Relaxed structures: amorphous Al56Mg35B9 oxynitride with 8% N

A learned potential made each cell by melting and quenching, and DFT then relaxed it at 0 K.

A cell of the glass, with its volume free (Al24B4Mg15N4O51), relaxed in r2SCAN+rVV10:
98
Lattice="10.3247 0 0 0 10.3247 0 0 0 10.3247" pbc="T T T"
O 3.044 1.494 0.104
O 0.823 6.771 0.221
Mg 9.292 0.793 0.317
Al 3.623 10.181 0.292
B 5.163 7.105 0.476
O 3.705 7.047 0.664
Al 6.431 9.668 0.773
O 6.205 3.253 0.915
O 8.166 9.559 0.893
Al 4.973 4.441 1.189
O 5.935 5.929 1.181
O 5.632 8.22 1.191
O 8.919 6.066 1.302
O 8.484 1.981 1.656
Mg 2.192 2.104 1.794
O 5.901 0.554 1.948
Al 0.21 6.635 1.927
Al 6.787 2.075 2.044
O 3.357 9.654 2.012
O 0.601 1.008 2.186
Al 7.408 6.182 2.177
O 1.638 3.999 2.264
O 0.009 8.349 2.394
B 2.614 4.93 2.465
Al 8.672 8.92 2.465
O 2.24 6.292 2.62
Mg 3.847 7.77 2.607
N 3.991 4.533 2.75
Al 9.469 1.49 3.044
Al 4.505 0.26 3.058
O 7.593 7.682 3.108
Mg 1.292 9.694 3.09
O 3.598 1.751 3.158
O 7.574 5.151 3.596
O 8.642 10.294 3.595
O 6.625 2.43 3.736
O 0.096 6.009 3.748
B 4.674 5.266 3.82
O 4.85 6.619 3.928
Mg 0.743 4.007 4.154
Al 1.673 6.686 4.319
N 9.431 2.786 4.392
Al 7.714 3.634 4.381
O 2.203 8.359 4.35
Al 3.866 2.915 4.457
N 5.092 9.788 4.545
Mg 8.705 6.518 4.598
O 4.931 4.444 4.911
Mg 6.274 8.139 4.893
O 0.487 10.143 4.982
O 2.269 3.233 5.138
Mg 6.447 1.026 5.165
Al 9.114 9.888 5.367
O 8.35 8.285 5.49
B 9.212 2.195 5.699
N 2.375 5.818 5.686
O 4.679 1.974 5.76
O 8.292 1.104 5.88
Al 1.604 9.143 5.874
Mg 4.344 6.141 5.982
Al 4.351 0.171 6.11
O 7.489 3.638 6.12
O 9.051 6 6.475
O 5.889 7.136 6.577
Mg 5.597 3.577 6.847
Al 2.394 3.978 6.762
O 0.689 7.856 6.81
O 2.78 10.049 6.8
O 9.828 2.4 6.899
O 5.856 0.049 7.039
Al 9.157 7.836 7.083
Al 1.561 6.372 7.188
Al 8.323 4.659 7.325
O 9.363 9.66 7.265
O 4.022 4.669 7.464
O 1.08 4.81 7.758
Al 9.161 0.945 7.877
O 2.3 2.552 7.927
Al 6.628 6.748 8.105
O 6.74 4.97 8.152
Mg 1.935 0.639 8.539
Al 6.116 0.829 8.533
O 5.568 2.482 8.52
Mg 0.422 3.156 8.501
O 2.721 6.813 8.479
O 8.265 7.306 8.563
O 9.012 4.161 8.93
Al 4.015 5.695 8.923
O 7.801 1.205 9.016
O 0.111 1.211 9.129
Mg 3.765 2.806 9.164
O 5.357 6.889 9.347
Mg 7.159 3.353 9.464
Mg 9.402 6.028 9.74
O 2.407 9.306 9.717
O 5.308 10.217 9.825
Al 2.283 7.587 10.005
O 3.903 4.464 10.152

A cell of the glass, with its volume free (Al25B4Mg16N5O52), relaxed in r2SCAN+rVV10:
102
Lattice="10.5315 0 0 0 10.5315 0 0 0 10.5315" pbc="T T T"
Al 6.432 2.324 0.12
O 0.866 10.015 0.252
O 6.618 0.532 0.356
Al 2.494 10.425 0.743
Mg 4.851 8.214 0.83
N 7.271 8.296 0.781
Mg 9.496 8.441 0.924
O 7.033 5.289 1.049
O 9.949 1.319 1.173
Mg 1.485 6.732 1.503
O 1.256 4.786 1.62
O 4.086 4.996 1.593
Al 9.992 4.999 1.592
O 10.053 6.717 1.607
O 3.095 2.469 1.667
O 6.359 2.439 1.888
Al 6.595 0.68 2.133
Al 2.724 4.083 2.206
Al 5.729 5.262 2.214
O 2.456 10.358 2.506
O 9.907 9.361 2.639
O 5.38 7.057 2.663
Al 6.832 8.237 2.66
Al 9.782 0.54 2.77
O 9.52 3.765 2.75
O 2.582 7.457 2.86
N 5.839 9.769 2.891
O 8.067 0.98 3.175
Mg 7.685 3.131 3.276
Mg 2.718 1.561 3.384
Al 2.239 9.014 3.591
O 6.346 4.475 3.652
Al 0.299 3.227 3.84
O 2.088 3.5 3.786
O 0.322 1.44 3.904
Al 4.007 7.12 3.911
O 7.8 7.595 3.99
Mg 9.63 8.442 4.395
Al 5.03 10.057 4.491
O 4.196 1.141 4.574
O 4.137 5.559 4.701
N 3.726 8.77 4.837
O 1.062 9.06 4.937
Al 7.822 0.713 4.99
Al 5.611 4.682 5.209
O 8.024 2.464 5.263
O 10.394 3.996 5.329
O 8.998 10.053 5.331
Mg 2.698 4.34 5.448
Al 7.575 6.928 5.616
Mg 0.188 0.263 5.74
N 6.28 0.213 5.873
O 1.638 5.898 5.88
Al 5.084 1.614 6.038
O 9.324 6.855 6.097
Al 2.433 9.137 6.141
O 5.039 3.35 6.202
O 6.688 5.542 6.218
Al 9.241 3.089 6.348
Al 10.48 5.441 6.446
O 2.062 0.362 6.465
O 6.522 7.959 6.596
O 2.435 2.785 6.739
B 2.75 1.48 6.89
O 10.086 1.701 6.993
Al 6.823 9.532 7.215
O 9.19 4.413 7.438
O 4.027 1.192 7.454
Al 2.265 6.441 7.455
O 2.413 8.219 7.617
O 3.823 5.629 7.839
Mg 5.768 6.539 7.851
Mg 3.942 3.573 7.995
O 10.415 10.15 7.985
O 0.618 5.941 8.088
Mg 9.231 7.082 8.124
B 10.372 1.022 8.164
O 8.248 9.099 8.3
O 5.952 9.777 8.739
O 7.642 6.273 8.947
B 9.563 9.391 8.888
Mg 4.195 10.422 9.042
Mg 8.288 4.49 9.108
N 0.037 1.521 9.444
O 10.168 8.185 9.384
Mg 1.635 8.418 9.495
O 2.702 3.929 9.642
Mg 1.065 4.981 9.749
O 5.057 2.904 9.755
O 7.902 2.755 9.862
O 5.259 6.832 9.964
Al 7.285 9.678 9.984
O 3.037 1.024 10.059
Mg 3.748 5.634 10.07
O 9.133 10.157 10.14
O 2.087 6.654 10.222
B 10.378 0.457 10.507
Al 3.454 2.618 10.495
Al 9.541 2.573 10.458
O 9.84 4.324 10.472
Al 6.938 6.661 10.504
O 3.414 9.135 10.499

A cell of the glass, with its volume free (Al24B4Mg15N4O51), relaxed in r2SCAN+rVV10:
98
Lattice="10.2648 0 0 0 10.2648 0 0 0 10.2648" pbc="T T T"
O 0.602 0.41 -0.001
O 9.121 8.326 0.012
O 9.489 2.732 0.089
Al 3.278 3.258 0.069
Al 5.499 4.577 0.211
Mg 8.11 6.661 0.209
O 7.89 0.509 0.306
B 5.249 7.824 0.261
O 1.76 8.262 0.536
O 6.578 8.069 0.57
Mg 2.383 6.429 0.707
Al 0.588 1.933 0.817
O 1.471 3.54 0.775
Al 0.222 9.062 0.755
Al 3.147 9.197 0.912
O 9.181 5.223 1.204
O 4.377 7.911 1.402
O 5.507 0.601 1.743
O 3.379 2.543 1.796
O 5.565 5.046 1.908
Al 7.271 0.472 1.982
B 8.534 5.579 2.348
O 2.755 10.174 2.336
O 8.037 6.845 2.422
Al 4.059 1.101 2.547
O 1.96 6.003 2.536
O 0.036 9.34 2.523
O 0.825 1.809 2.569
Al 1.989 3.375 2.625
Mg 6.218 7.736 2.614
O 7.853 1.793 2.945
O 7.383 9.327 3.094
Mg 9.417 2.906 3.218
O 0.558 4.281 3.234
Al 1.196 0.109 3.347
O 8.155 4.676 3.333
B 0.841 5.654 3.279
Al 6.345 4.836 3.448
Mg 3.734 5.851 3.372
Mg 9.187 8.084 3.597
O 3.062 3.981 3.972
O 5.597 6.332 4.133
O 0.036 6.43 4.064
O 4.016 1.289 4.283
Al 7.302 2.209 4.589
N 5.967 3.453 4.551
Al 4.258 2.943 4.751
Al 7.032 9.457 4.826
O 1.843 9.479 4.893
O 0.56 1.106 4.987
O 5.418 8.803 4.97
O 3.142 6.635 5.05
O 8.85 2.834 5.153
Mg 9.214 4.873 5.334
O 6.969 0.777 5.51
O 8.413 8.574 5.474
Al 4.684 7.306 5.618
B 1.551 0.383 5.658
Mg 3.995 10.127 5.701
Mg 2.372 4.826 5.84
O 0.636 4.053 6.07
Al 10.26 2.434 6.195
Mg 1.938 7.759 6.212
Mg 5.861 4.519 6.273
O 3.923 3.47 6.454
O 7.696 4.927 6.644
N 2.27 0.829 6.734
O 3.771 8.52 6.91
O 5.19 6.198 6.966
Al 8.852 8.528 7.196
O 4.777 0.877 7.329
O 0.096 7.627 7.309
Mg 6.748 0.901 7.437
Al 3.463 2.033 7.428
O 2.077 6.023 7.365
O 10.12 1.856 7.839
O 8.583 10.084 8.134
Al 0.522 6.1 8.176
O 7.606 7.758 8.207
O 7.53 2.501 8.334
Al 7.878 4.272 8.27
Al 6.242 6.691 8.334
Mg 3.64 6.111 8.406
Al 4.506 9.307 8.388
Mg 1.408 0.88 8.53
O 9.511 4.86 8.623
O 2.65 2.406 8.938
O 6.143 9.905 8.88
Al 8.847 1.513 9.081
N 4.794 7.564 9.225
N 6.782 5.295 9.397
Al 7.672 9.202 9.555
O 1.013 5.855 9.837
O 3.666 10.12 9.78
Mg 5.426 1.047 10.069
O 5.056 2.922 10.084
O 3.705 5.043 10.146
Al 10.253 4.446 10.243

A cell of the glass, with its volume free (Al25B4Mg15N5O51), relaxed in r2SCAN+rVV10:
100
Lattice="10.3448 0 0 0 10.3448 0 0 0 10.3448" pbc="T T T"
O 1.924 9.886 0.146
Mg 3.859 0.457 0.155
Mg 5.707 3.265 0.561
O 8.874 4.595 0.594
O 4.039 6.965 0.602
O 1.644 5.665 0.826
Al 3.351 5.347 0.974
Mg 0.556 3.917 1.125
B 8.427 3.484 1.36
N 10.069 8.253 1.375
O 4.632 9.522 1.502
O 4.758 1.803 1.629
O 9.332 2.55 1.64
O 7.286 0.385 1.652
Al 1.207 9.397 1.708
Al 0.85 6.785 1.924
O 7.22 3.719 1.978
Al 3.926 8.034 2.069
O 1.792 2.628 2.241
Al 5.626 0.4 2.299
Mg 8.009 5.703 2.268
O 0.586 0.511 2.418
O 7.442 7.626 2.38
O 3.903 4.811 2.523
O 10.109 5.516 2.612
N 2.146 8.003 2.563
Al 8.944 8.398 2.803
Mg 8.856 1.022 2.864
B 0.987 1.755 2.892
Mg 3.634 2.874 3.059
O 4.755 7.374 3.467
O 6.631 5.644 3.784
Al 4.915 5.202 3.906
Al 6.483 7.442 3.895
O 5.695 0.084 3.992
Mg 7.187 3.659 4.042
O 8.746 9.713 3.986
O 0.428 2.037 4.14
O 9.546 7.362 4.193
O 5.296 3.454 4.281
Al 10.118 5.674 4.39
O 8.089 1.951 4.482
Mg 2.674 7.226 4.583
O 1.429 5.578 4.91
O 2.904 0.263 4.998
O 2.898 3.004 5.092
N 8.914 4.462 5.051
Al 9.519 2.752 5.164
Mg 7.212 0.417 5.346
Al 8.791 8.487 5.335
Al 4.591 10.125 5.29
O 4.009 5.743 5.358
N 6.98 8.13 5.537
Al 2.612 4.596 5.731
Mg 1.669 1.639 5.75
Mg 4.656 2.662 5.92
O 1.355 8.104 5.929
O 3.994 8.609 6.016
Al 2.41 9.414 6.24
O 5.374 0.856 6.472
Mg 5.274 7.219 6.526
O 0.127 2.578 6.639
Al 8.528 5.129 6.677
O 9.502 6.57 6.896
O 9.222 9.131 6.913
O 6.911 5.72 7.187
O 1.71 0.175 7.343
O 7.839 1.072 7.257
Al 0.627 7.409 7.374
N 2.817 4.362 7.535
O 5.618 3.153 7.551
Mg 7.777 7.685 7.582
B 3.113 5.693 7.925
Al 9.093 0.132 8.006
Al 6.308 1.579 7.992
Al 5.712 4.759 8.096
O 4.477 6.065 8.144
O 2.2 6.704 8.073
O 8.86 4.189 8.197
Al 10.161 2.942 8.335
O 6.03 8.25 8.371
B 5.211 9.277 8.772
O 10.212 1.204 8.882
O 0.454 8.241 8.941
Al 1.557 0.583 9.037
O 3.904 9.15 8.991
Al 2.671 3.397 9.102
O 5.787 0.158 9.203
O 2.93 1.672 9.24
O 0.953 3.522 9.529
Al 8.161 5.21 9.484
O 8.317 6.961 9.483
O 8.45 9.733 9.548
Mg 2.417 8.024 9.585
O 6.983 2.167 9.695
O 6.398 5.033 9.738
Mg 5.544 6.884 9.731
Al 9.403 8.26 10.014
O 3.876 4.101 10.208
Al 7.289 0.534 10.27

A cell of the glass, with its volume free (Al24B4Mg15N4O51), relaxed in r2SCAN+rVV10:
98
Lattice="10.146 0 0 0 10.146 0 0 0 10.146" pbc="T T T"
Al 8.178 1.801 0.277
B 8.986 4.548 0.621
Mg 3.878 7.738 0.65
O 1.599 1.641 0.744
O 2.849 9.349 0.943
O 8.078 0.305 1.2
Mg 5.803 3.741 1.177
O 8.618 5.726 1.237
N 8.881 3.251 1.267
Al 1.883 6.072 1.264
Al 6.635 9.182 1.29
Al 2.578 2.959 1.414
Mg 6.84 6.426 1.369
O 4.257 2.597 1.475
O 5.485 7.75 1.626
O 1.379 4.413 1.769
Mg 9.764 8.686 1.76
O 3.376 6.283 2.127
O 0.748 7.054 2.135
O 7.89 8.112 2.254
O 5.773 0.037 2.518
Al 4.978 1.597 2.656
B 8.856 3.102 2.692
Al 2.561 9.67 2.656
O 5.986 5.409 2.837
O 6.368 2.681 2.903
O 0.851 9.661 2.989
Mg 9.53 5.893 3.053
Mg 7.703 0.766 3.236
B 1.565 4.204 3.198
Al 4.798 6.848 3.203
O 2.26 3.022 3.282
O 9.195 1.997 3.371
O 3.553 0.838 3.545
O 3.559 8.46 3.459
O 8.483 4.174 3.593
Al 6.679 4.172 3.845
Mg 2.27 6.861 3.943
O 1.121 5.16 4.035
Al 7.741 8.053 4.073
Al 4.89 9.562 4.207
O 5.963 8.024 4.309
O 8.628 6.666 4.599
Al 0.259 9.534 4.673
N 8.539 9.572 4.712
O 4.056 6.257 4.815
O 6.097 0.813 4.854
Al 2.326 1.853 4.867
Mg 9.316 2.967 5.134
O 1.18 7.916 5.282
O 1.064 2.953 5.403
O 6.018 3.808 5.405
N 1.431 0.376 5.712
O 3.708 2.565 5.738
Al 5.405 2.187 5.776
O 4.149 9.381 5.863
Al 7.499 0.278 6.047
Mg 9.937 6.501 5.982
Mg 4.277 4.77 6.139
Mg 5.068 7.543 6.105
Al 2.406 9.048 6.161
O 8.563 1.695 6.396
O 9.667 4.466 6.681
Al 1.249 3.964 6.76
O 6.555 9.027 6.928
O 2.419 5.229 7.207
Mg 0.146 1.082 7.334
O 5.979 1.445 7.296
O 5.129 6.141 7.518
O 2.883 8.212 7.646
O 0.286 6.918 7.84
Mg 4.843 9.979 7.78
O 1.424 2.67 7.973
O 7.17 4.098 8.001
O 4.54 3.512 8.112
Al 8.865 3.691 8.07
Al 2.008 6.786 8.053
O 8.865 9.454 8.175
Al 6.094 2.749 8.44
Al 7.322 8.634 8.434
Al 6.466 5.641 8.496
Al 3.101 2.595 8.561
O 7.706 6.892 8.683
O 3.469 0.897 8.808
O 9.147 2.13 8.95
O 0.849 9.976 8.929
B 9.896 9.183 9.031
Mg 3.912 5.115 9.13
Al 9.398 6.564 9.23
N 9.586 4.741 9.468
O 6.207 9.15 9.662
O 2.542 6.515 9.77
Al 2.224 0.315 9.918
Mg 0.617 3.044 9.855
O 2.708 3.731 9.907
O 9.749 8.186 9.991
O 6.547 2.366 10.054
O 5.743 5.323 10.089

A cell of the glass, with its volume free (Al25B4Mg16N5O52), relaxed in r2SCAN+rVV10:
102
Lattice="10.3526 0 0 0 10.3526 0 0 0 10.3526" pbc="T T T"
O 3.499 5.089 0.036
Al 1.771 5.338 0.217
Al 0.054 8.311 0.235
O 9.25 3.315 0.336
B 6.432 8.138 0.325
Al 3.074 1.964 0.38
O 3.541 0.247 0.563
O 6.78 1.279 0.609
Al 0.48 0.805 0.661
Al 4.915 4.351 0.864
O 9.14 0.559 1.163
O 8.619 5.78 1.224
Mg 4.385 7.039 1.218
O 0.947 9.534 1.204
O 1.557 2.032 1.323
O 4.389 2.719 1.299
Al 9.714 4.479 1.578
O 9.325 7.991 1.623
O 6.03 8.266 1.625
Mg 8.268 2.215 1.769
O 1.038 5.07 1.789
Al 5.633 1.609 1.897
B 8.612 6.887 2.039
Mg 2.652 9.576 2.123
O 4.995 5.433 2.236
O 3.048 7.652 2.591
Mg 9.581 9.71 2.782
O 9.289 3.548 2.976
O 4.89 0.555 3.076
O 6.763 2.335 3.08
Mg 1.976 6.1 3.214
O 7.921 6.923 3.195
Mg 0.835 2.629 3.295
Al 6.71 8.225 3.285
O 0.166 0.893 3.699
O 7.656 9.694 3.723
O 2.791 2.568 3.937
Al 5.028 5.789 3.959
Al 3.574 1.042 4.135
Mg 7.602 3.772 4.115
N 2.646 9.821 4.239
N 5.392 7.606 4.347
Al 3.654 8.203 4.262
Mg 6.359 0.873 4.447
O 0.514 6.323 4.483
O 10.096 8.914 4.627
N 3.325 5.571 4.723
O 0.935 3.984 4.954
O 6.208 4.956 4.96
Al 0.839 10.325 5.037
Al 2.734 3.858 5.116
B 0.225 5.122 5.123
Al 8.446 9.601 5.393
Al 9.9 7.403 5.571
O 4.336 0.969 5.742
O 7.92 2.933 5.834
O 9.504 5.339 5.962
Mg 6.548 6.821 6.048
O 8.219 7.9 5.974
O 7.125 0.272 6.113
O 3.309 8.106 6.117
Al 3.272 9.888 6.294
O 9.557 0.331 6.387
Al 3.181 6.368 6.413
O 1.717 0.236 6.593
O 3.488 3.394 6.631
Mg 5.593 4.222 6.777
Al 8.307 1.541 6.939
Al 8.457 4.273 6.917
O 0.149 7.827 7.185
O 1.852 5.717 7.342
Al 4.147 1.881 7.443
O 7.138 5.215 7.541
O 4.506 5.863 7.517
O 6.259 8.027 7.642
O 5.752 2.493 7.692
Mg 6.269 9.995 7.764
O 9.179 3.024 7.914
O 4.264 10.346 7.926
Mg 0.394 10.035 7.976
Mg 8.434 7.818 8.054
Al 0.507 6.433 8.243
Mg 2.878 4.229 8.364
O 7.742 0.89 8.567
Al 5.15 7.091 8.628
O 9.229 6.143 8.798
O 3.301 2.337 9.027
O 1.928 9.176 9.01
O 0.41 1.265 9.328
Al 10.256 2.954 9.279
Mg 6.664 2.455 9.361
O 1.115 4.229 9.375
O 9.371 9.155 9.404
Al 3.578 9.737 9.417
B 2.362 7.927 9.497
Mg 7.663 5.396 9.713
N 3.806 7.896 9.67
N 1.302 7.031 9.919
O 6.833 9.171 9.927
Al 8.073 0.072 10.117
O 6.23 6.869 10.091
O 6.347 4.099 10.296
